Relaxed crystal structures

Fe3Sb2O4Br4 (Cmce), relaxed in r2SCAN+U+rVV10:
{"group": "Cmce", "cell": {"a": 6.302, "b": 12.322, "c": 14.526}, "sites": [["Fe", "4a", 0, 0, 0], ["Fe", "8e", 0.25, 0.012, 0.25], ["Sb", "8f", 0, 0.1143, 0.4458], ["O", "8d", 0.3052, 0, 0], ["O", "8f", 0, 0.0417, 0.3262], ["Br", "8f", 0, 0.1255, 0.8395], ["Br", "8f", 0, 0.1669, 0.122]]}

Fe3SbO6 (P-3), relaxed in r2SCAN+U+rVV10:
{"group": "P-3", "cell": {"a": 5.737, "c": 9.91}, "sites": [["Fe", "6g", 0.3324, 0.9984, 0.1371], ["O", "6g", 0.6709, 0.0059, 0.0939], ["O", "6g", 0.3324, 0.9587, 0.318], ["Sb", "2d", "1/3", "2/3", 0.4223]]}

FeSbO3 (R-3), relaxed in r2SCAN+U+rVV10:
{"group": "R-3", "cell": {"a": 5.076, "c": 20.163}, "sites": [["Sb", "6c", 0, 0, 0.1022], ["Fe", "6c", 0, 0, 0.3332], ["O", "18f", 0.34, -0.0004, 0.0551]]}

Fe3Sb2O7Br (R3m), relaxed in r2SCAN+U+rVV10:
{"group": "R3m", "cell": {"a": 6.001, "c": 18.367}, "sites": [["Fe", "9b", 0.4933, 0.5067, 0], ["Sb", "3a", 0, 0, 0.1042], ["Sb", "3a", 0, 0, 0.8877], ["O", "9b", 0.1678, 0.8322, 0.9407], ["O", "9b", 0.828, 0.172, 0.054], ["O", "3a", 0, 0, 0.3856], ["Br", "3a", 0, 0, 0.5539]]}

Fe3Sb7O14Br2 (R3), relaxed in r2SCAN+U+rVV10:
{"group": "R3", "cell": {"a": 7.349, "c": 30.311}, "sites": [["Fe", "9b", 0.5403, 0.0073, 0], ["O", "9b", 0.4199, 0.1975, 0.027], ["O", "9b", 0.1745, 0.4144, 0.9897], ["O", "9b", 0.3296, 0.4401, 0.0794], ["O", "9b", 0.4271, 0.3591, 0.9406], ["Sb", "9b", 0.3131, 0.1583, 0.0865], ["Sb", "9b", 0.1466, 0.3153, 0.9277], ["O", "3a", 0, 0, 0.0658], ["O", "3a", 0, 0, 0.9464], ["Sb", "3a", 0, 0, 0.4492], ["Br", "3a", 0, 0, 0.8358], ["Br", "3a", 0, 0, 0.1721]]}

FeOBr (P3m1), relaxed in r2SCAN+U+rVV10:
{"group": "P3m1", "cell": {"a": 3.275, "c": 5.389}, "sites": [["Fe", "1a", 0, 0, 0], ["O", "1b", "1/3", "2/3", 0.8931], ["Br", "1c", "2/3", "1/3", 0.3475]]}
